Relaxed surfaces of Ba3InAs3 (Pnma)

Miller indices refer to the conventional cell with roughly a = 13.7 Å, b = 4.6 Å, c = 14.7 Å. A slab's termination, or an adsorbate's site, needn't be the most stable one. Unless it was free, the lattice is the bulk crystal's, which may come from another functional.

A (100) slab with CO added as an adsorbate (As24Ba24CIn8O), relaxed in r2SCAN with the first 42 atoms held:
58
Lattice="9.2708 0 0 0 14.5653 0 0 0 29.3718" pbc="T T F"
As 3.477 9.222 6.723
As 8.112 9.222 6.723
Ba 1.159 11.53 6.728
Ba 5.794 11.53 6.728
Ba 1.159 7.303 7.895
Ba 5.794 7.303 7.895
As 3.477 12.943 8.677
As 8.112 12.943 8.677
Ba 3.477 1.632 8.97
Ba 8.112 1.632 8.97
In 3.477 10.269 9.165
In 8.112 10.269 9.165
As 3.477 5.023 9.252
As 8.112 5.023 9.252
As 1.159 9.46 10.528
As 5.794 9.46 10.528
In 1.159 4.348 10.665
In 5.794 4.348 10.665
Ba 1.159 12.961 11.018
Ba 5.794 12.961 11.018
As 1.159 1.682 11.12
As 5.794 1.682 11.12
Ba 3.477 7.223 11.725
Ba 8.112 7.223 11.725
Ba 3.477 2.951 13.07
Ba 8.112 2.951 13.07
As 1.159 5.409 13.179
As 5.794 5.409 13.179
As 3.477 12.692 13.693
As 8.112 12.692 13.693
Ba 1.159 10.234 13.802
Ba 5.794 10.234 13.802
Ba 1.159 14.506 15.147
Ba 5.794 14.506 15.147
As 3.477 8.965 15.751
As 8.112 8.965 15.751
Ba 3.477 5.678 15.854
Ba 8.112 5.678 15.854
In 3.477 11.631 16.207
In 8.112 11.631 16.207
As 3.477 2.178 16.344
As 8.112 2.178 16.344
As 1.161 12.318 17.613
As 5.792 12.318 17.613
In 1.173 2.963 17.72
In 5.78 2.963 17.72
Ba 1.193 8.944 17.938
Ba 5.761 8.944 17.938
As 1.178 5.648 18.214
As 5.775 5.648 18.214
Ba 3.477 14.547 18.978
Ba 8.112 14.545 18.963
O 3.478 8.116 19.621
C 3.478 6.952 19.771
As 1.136 1.894 20.15
As 5.817 1.894 20.15
Ba 3.477 4.165 20.225
Ba 8.112 4.198 20.165

A (100) slab with CO added as an adsorbate (As24Ba24CIn8O), relaxed in r2SCAN with the first 42 atoms held:
58
Lattice="9.2708 0 0 0 14.5653 0 0 0 29.3718" pbc="T T F"
As 3.477 9.222 6.723
As 8.112 9.222 6.723
Ba 1.159 11.53 6.728
Ba 5.794 11.53 6.728
Ba 1.159 7.303 7.895
Ba 5.794 7.303 7.895
As 3.477 12.943 8.677
As 8.112 12.943 8.677
Ba 3.477 1.632 8.97
Ba 8.112 1.632 8.97
In 3.477 10.269 9.165
In 8.112 10.269 9.165
As 3.477 5.023 9.252
As 8.112 5.023 9.252
As 1.159 9.46 10.528
As 5.794 9.46 10.528
In 1.159 4.348 10.665
In 5.794 4.348 10.665
Ba 1.159 12.961 11.018
Ba 5.794 12.961 11.018
As 1.159 1.682 11.12
As 5.794 1.682 11.12
Ba 3.477 7.223 11.725
Ba 8.112 7.223 11.725
Ba 3.477 2.951 13.07
Ba 8.112 2.951 13.07
As 1.159 5.409 13.179
As 5.794 5.409 13.179
As 3.477 12.692 13.693
As 8.112 12.692 13.693
Ba 1.159 10.234 13.802
Ba 5.794 10.234 13.802
Ba 1.159 14.506 15.147
Ba 5.794 14.506 15.147
As 3.477 8.965 15.751
As 8.112 8.965 15.751
Ba 3.477 5.678 15.854
Ba 8.112 5.678 15.854
In 3.477 11.631 16.207
In 8.112 11.631 16.207
As 3.477 2.178 16.344
As 8.112 2.178 16.344
As 1.159 12.33 17.618
As 5.794 12.318 17.618
In 1.159 2.894 17.689
In 5.795 3.004 17.762
Ba 5.794 8.928 17.909
Ba 1.159 8.953 17.993
As 1.158 5.638 18.094
As 5.795 5.665 18.208
Ba 3.496 0.026 19.001
Ba 8.094 0.025 19.001
C 1.175 6.741 20.028
As 1.159 1.938 20.145
As 5.796 1.979 20.197
Ba 3.416 4.292 20.219
Ba 8.172 4.292 20.223
O 1.184 6.098 21.053

A (100) slab with CO added as an adsorbate (As24Ba24CIn8O), relaxed in r2SCAN with the first 42 atoms held:
58
Lattice="9.2708 0 0 0 14.5653 0 0 0 29.3718" pbc="T T F"
As 3.477 9.222 6.723
As 8.112 9.222 6.723
Ba 1.159 11.53 6.728
Ba 5.794 11.53 6.728
Ba 1.159 7.303 7.895
Ba 5.794 7.303 7.895
As 3.477 12.943 8.677
As 8.112 12.943 8.677
Ba 3.477 1.632 8.97
Ba 8.112 1.632 8.97
In 3.477 10.269 9.165
In 8.112 10.269 9.165
As 3.477 5.023 9.252
As 8.112 5.023 9.252
As 1.159 9.46 10.528
As 5.794 9.46 10.528
In 1.159 4.348 10.665
In 5.794 4.348 10.665
Ba 1.159 12.961 11.018
Ba 5.794 12.961 11.018
As 1.159 1.682 11.12
As 5.794 1.682 11.12
Ba 3.477 7.223 11.725
Ba 8.112 7.223 11.725
Ba 3.477 2.951 13.07
Ba 8.112 2.951 13.07
As 1.159 5.409 13.179
As 5.794 5.409 13.179
As 3.477 12.692 13.693
As 8.112 12.692 13.693
Ba 1.159 10.234 13.802
Ba 5.794 10.234 13.802
Ba 1.159 14.506 15.147
Ba 5.794 14.506 15.147
As 3.477 8.965 15.751
As 8.112 8.965 15.751
Ba 3.477 5.678 15.854
Ba 8.112 5.678 15.854
In 3.477 11.631 16.207
In 8.112 11.631 16.207
As 3.477 2.178 16.344
As 8.112 2.178 16.344
As 1.16 12.316 17.627
As 5.795 12.306 17.615
In 1.159 3.013 17.69
In 5.798 2.998 17.7
Ba 1.159 8.913 17.91
Ba 5.794 8.914 17.908
As 1.166 5.658 18.193
As 5.79 5.668 18.177
Ba 3.493 0.017 18.968
Ba 8.103 0.018 18.969
As 5.796 1.919 20.126
As 1.169 1.963 20.157
Ba 8.104 4.241 20.181
Ba 3.512 4.255 20.163
C 0.958 3.971 22.161
O 1.978 4.158 22.676
